Relaxed structures from a DFT study of CHCH2CH2C adsorbed on Ir(211)

They can include metastable forms and reference structures, such as a clean host or a free molecule. Learned potentials proposed many of the starting structures, and made any amorphous part.

A slab (C4H5Ir72), relaxed in rev-vdW-DF2 with the first 36 atoms held:
81
Lattice="10.5678 0 0 -2.1136 10.3543 0 0 0 25" pbc="T T F"
Ir 9.511 0.863 6
Ir 7.397 2.589 6
Ir 5.284 4.314 6
Ir 3.17 6.04 6
Ir 1.057 7.766 6
Ir -1.057 9.492 6
Ir 3.523 0 6.788
Ir 1.409 1.726 6.788
Ir -0.705 3.451 6.788
Ir 7.75 5.177 6.788
Ir 5.636 6.903 6.788
Ir 3.523 8.629 6.788
Ir 5.988 0.863 7.575
Ir 3.875 2.589 7.575
Ir 1.761 4.314 7.575
Ir -0.352 6.04 7.575
Ir 8.102 7.766 7.575
Ir 5.988 9.492 7.575
Ir 0 0 8.363
Ir 8.454 1.726 8.363
Ir 6.341 3.451 8.363
Ir 4.227 5.177 8.363
Ir 2.114 6.903 8.363
Ir 0 8.629 8.363
Ir 2.466 0.863 9.151
Ir 0.352 2.589 9.151
Ir 8.806 4.314 9.151
Ir 6.693 6.04 9.151
Ir 4.579 7.766 9.151
Ir 2.466 9.492 9.151
Ir 7.045 0 9.938
Ir 4.932 1.726 9.938
Ir 2.818 3.451 9.938
Ir 0.705 5.177 9.938
Ir -1.409 6.903 9.938
Ir 7.045 8.629 9.938
Ir 9.492 0.847 10.71
Ir 7.389 2.578 10.713
Ir 5.274 4.302 10.712
Ir 3.162 6.018 10.708
Ir 1.047 7.75 10.714
Ir -1.071 9.482 10.718
Ir 1.391 1.692 11.467
Ir 9.849 3.425 11.46
Ir 7.726 5.155 11.454
Ir 5.618 6.878 11.459
Ir 3.49 8.6 11.466
Ir 1.394 10.34 11.456
Ir 5.986 0.879 12.245
Ir 3.885 2.588 12.253
Ir 1.768 4.327 12.255
Ir -0.348 6.05 12.258
Ir 8.118 7.775 12.262
Ir 5.996 9.495 12.254
Ir 10.53 0.014 13.114
Ir 4.227 5.17 13.149
Ir 2.137 6.865 13.099
Ir 8.452 1.726 13.165
Ir 6.338 3.45 13.166
Ir -0.031 8.597 13.151
Ir 0.343 2.58 13.79
Ir 8.779 4.276 13.764
Ir 6.676 6.021 13.782
Ir 4.568 7.755 13.784
Ir 2.438 0.878 13.897
Ir 2.504 9.472 13.878
Ir 4.918 1.712 14.514
Ir 2.756 3.398 14.498
Ir 6.985 8.546 14.5
Ir 4.894 10.288 14.498
Ir 0.633 5.148 14.57
Ir 9.099 6.799 14.563
C 0.711 9.456 14.824
C -0.051 6.484 16.026
C 0.435 9.054 16.238
H 1.881 7.449 16.252
H -0.643 9.203 16.436
C 0.838 7.598 16.579
H -0.515 5.877 16.827
H 0.992 9.737 16.905
H 0.84 7.513 17.679

A slab (C4H5Ir72), relaxed in rev-vdW-DF2 with the first 36 atoms held:
81
Lattice="10.5678 0 0 -2.1136 10.3543 0 0 0 25" pbc="T T F"
Ir 9.511 0.863 6
Ir 7.397 2.589 6
Ir 5.284 4.314 6
Ir 3.17 6.04 6
Ir 1.057 7.766 6
Ir -1.057 9.492 6
Ir 3.523 0 6.788
Ir 1.409 1.726 6.788
Ir -0.705 3.451 6.788
Ir 7.75 5.177 6.788
Ir 5.636 6.903 6.788
Ir 3.523 8.629 6.788
Ir 5.988 0.863 7.575
Ir 3.875 2.589 7.575
Ir 1.761 4.314 7.575
Ir -0.352 6.04 7.575
Ir 8.102 7.766 7.575
Ir 5.988 9.492 7.575
Ir 0 0 8.363
Ir 8.454 1.726 8.363
Ir 6.341 3.451 8.363
Ir 4.227 5.177 8.363
Ir 2.114 6.903 8.363
Ir 0 8.629 8.363
Ir 2.466 0.863 9.151
Ir 0.352 2.589 9.151
Ir 8.806 4.314 9.151
Ir 6.693 6.04 9.151
Ir 4.579 7.766 9.151
Ir 2.466 9.492 9.151
Ir 7.045 0 9.938
Ir 4.932 1.726 9.938
Ir 2.818 3.451 9.938
Ir 0.705 5.177 9.938
Ir -1.409 6.903 9.938
Ir 7.045 8.629 9.938
Ir 9.494 0.845 10.719
Ir 7.384 2.568 10.725
Ir 5.269 4.301 10.72
Ir 3.16 6.029 10.715
Ir 1.047 7.744 10.718
Ir -1.074 9.47 10.72
Ir 1.392 10.33 11.449
Ir 1.391 1.712 11.473
Ir 9.851 3.431 11.467
Ir 7.73 5.144 11.46
Ir 5.622 6.889 11.458
Ir 3.504 8.608 11.461
Ir 1.762 4.335 12.24
Ir 5.997 0.878 12.261
Ir 3.881 2.581 12.257
Ir -0.338 6.028 12.26
Ir 8.109 7.765 12.257
Ir 5.982 9.503 12.263
Ir 6.329 3.443 13.134
Ir 4.231 5.208 13.118
Ir 2.112 6.896 13.148
Ir 0 8.607 13.137
Ir 10.564 0.001 13.161
Ir 8.46 1.735 13.159
Ir 2.447 0.774 13.742
Ir 0.329 2.518 13.85
Ir 8.76 4.314 13.776
Ir 6.696 6.043 13.789
Ir 4.581 7.761 13.787
Ir 2.453 9.487 13.785
Ir 2.923 3.445 14.534
Ir 9.122 6.823 14.506
Ir 6.99 8.566 14.499
Ir 4.855 10.295 14.509
Ir 4.806 1.621 14.645
Ir 0.641 5.108 14.585
C 1.169 3.383 15.519
C 3.658 2.455 16.174
H 2.17 0.884 16.435
H 4.317 3.086 16.802
C 2.487 1.821 16.932
C 1.281 2.809 16.913
H 0.346 2.319 17.234
H 1.478 3.643 17.61
H 2.757 1.565 17.97

A slab (C4H5Ir72), relaxed in rev-vdW-DF2 with the first 36 atoms held:
81
Lattice="10.5678 0 0 -2.1136 10.3543 0 0 0 25" pbc="T T F"
Ir 9.511 0.863 6
Ir 7.397 2.589 6
Ir 5.284 4.314 6
Ir 3.17 6.04 6
Ir 1.057 7.766 6
Ir -1.057 9.492 6
Ir 3.523 0 6.788
Ir 1.409 1.726 6.788
Ir -0.705 3.451 6.788
Ir 7.75 5.177 6.788
Ir 5.636 6.903 6.788
Ir 3.523 8.629 6.788
Ir 5.988 0.863 7.575
Ir 3.875 2.589 7.575
Ir 1.761 4.314 7.575
Ir -0.352 6.04 7.575
Ir 8.102 7.766 7.575
Ir 5.988 9.492 7.575
Ir 0 0 8.363
Ir 8.454 1.726 8.363
Ir 6.341 3.451 8.363
Ir 4.227 5.177 8.363
Ir 2.114 6.903 8.363
Ir 0 8.629 8.363
Ir 2.466 0.863 9.151
Ir 0.352 2.589 9.151
Ir 8.806 4.314 9.151
Ir 6.693 6.04 9.151
Ir 4.579 7.766 9.151
Ir 2.466 9.492 9.151
Ir 7.045 0 9.938
Ir 4.932 1.726 9.938
Ir 2.818 3.451 9.938
Ir 0.705 5.177 9.938
Ir -1.409 6.903 9.938
Ir 7.045 8.629 9.938
Ir 9.495 0.852 10.706
Ir 7.38 2.571 10.714
Ir 5.285 4.315 10.697
Ir 3.156 6.021 10.715
Ir 1.046 7.752 10.71
Ir -1.07 9.476 10.729
Ir 1.391 1.695 11.461
Ir 9.84 3.428 11.451
Ir 7.738 5.154 11.458
Ir 5.617 6.886 11.457
Ir 3.504 8.602 11.452
Ir 1.384 10.33 11.464
Ir 3.901 2.619 12.228
Ir 5.995 0.858 12.259
Ir 1.759 4.318 12.254
Ir -0.334 6.076 12.251
Ir 8.099 7.761 12.264
Ir 6.021 9.508 12.257
Ir 8.468 1.718 13.128
Ir 6.339 3.433 13.146
Ir 4.209 5.17 13.147
Ir 2.108 6.913 13.133
Ir -0.003 8.588 13.344
Ir 8.423 10.335 13.277
Ir 2.471 0.874 13.831
Ir 0.321 2.62 13.787
Ir 8.787 4.289 13.776
Ir 6.631 5.965 13.756
Ir 4.568 7.743 13.778
Ir 2.504 9.464 13.792
Ir 4.878 1.653 14.489
Ir 2.757 3.386 14.489
Ir 0.63 5.115 14.495
Ir 4.889 10.27 14.499
Ir 9.019 6.759 14.582
Ir 6.951 8.476 14.594
C -0.789 9.864 14.738
C 8.122 7.774 16.144
C -0.979 9.906 16.228
H 0.442 0.391 16.414
H -0.014 10.192 16.682
H 7.545 7.085 16.785
C -1.505 8.648 16.937
H -0.648 8.028 17.257
H 8.56 8.97 17.868

A slab (C4H5Ir72), relaxed in rev-vdW-DF2 with the first 36 atoms held:
81
Lattice="10.5678 0 0 -2.1136 10.3543 0 0 0 25" pbc="T T F"
Ir 9.511 0.863 6
Ir 7.397 2.589 6
Ir 5.284 4.314 6
Ir 3.17 6.04 6
Ir 1.057 7.766 6
Ir -1.057 9.492 6
Ir 3.523 0 6.788
Ir 1.409 1.726 6.788
Ir -0.705 3.451 6.788
Ir 7.75 5.177 6.788
Ir 5.636 6.903 6.788
Ir 3.523 8.629 6.788
Ir 5.988 0.863 7.575
Ir 3.875 2.589 7.575
Ir 1.761 4.314 7.575
Ir -0.352 6.04 7.575
Ir 8.102 7.766 7.575
Ir 5.988 9.492 7.575
Ir 0 0 8.363
Ir 8.454 1.726 8.363
Ir 6.341 3.451 8.363
Ir 4.227 5.177 8.363
Ir 2.114 6.903 8.363
Ir 0 8.629 8.363
Ir 2.466 0.863 9.151
Ir 0.352 2.589 9.151
Ir 8.806 4.314 9.151
Ir 6.693 6.04 9.151
Ir 4.579 7.766 9.151
Ir 2.466 9.492 9.151
Ir 7.045 0 9.938
Ir 4.932 1.726 9.938
Ir 2.818 3.451 9.938
Ir 0.705 5.177 9.938
Ir -1.409 6.903 9.938
Ir 7.045 8.629 9.938
Ir 9.496 0.843 10.72
Ir 7.388 2.571 10.718
Ir 5.271 4.301 10.714
Ir 3.151 6.022 10.716
Ir 1.039 7.743 10.719
Ir -1.075 9.47 10.719
Ir 1.39 1.704 11.457
Ir 9.849 3.422 11.469
Ir 7.732 5.158 11.465
Ir 5.608 6.883 11.469
Ir 3.505 8.607 11.459
Ir 1.395 10.33 11.458
Ir 6.004 0.867 12.248
Ir 3.867 2.607 12.24
Ir 1.784 4.318 12.28
Ir -0.339 6.038 12.265
Ir 8.094 7.782 12.264
Ir 5.983 9.513 12.274
Ir 10.564 0.003 13.147
Ir 8.463 1.724 13.138
Ir 6.349 3.461 13.109
Ir 4.224 5.178 13.128
Ir 2.119 6.898 13.142
Ir -0.003 8.631 13.156
Ir 2.44 0.83 13.757
Ir 0.36 2.582 13.796
Ir 8.801 4.316 13.788
Ir 6.693 6.035 13.787
Ir 4.571 7.765 13.788
Ir 2.428 9.444 13.757
Ir 0.654 5.101 14.512
Ir 9.105 6.841 14.503
Ir 6.973 8.572 14.513
Ir 4.914 1.718 14.554
Ir 2.801 3.324 14.604
Ir 4.835 10.298 14.643
C 5.916 0.869 15.982
C 4.183 2.906 16.105
H 4.792 3.809 16.291
H 3.34 1.223 17.196
C 4.136 1.973 17.313
C 5.515 1.229 17.375
H 6.294 1.911 17.767
H 5.494 0.353 18.045
H 3.956 2.522 18.254
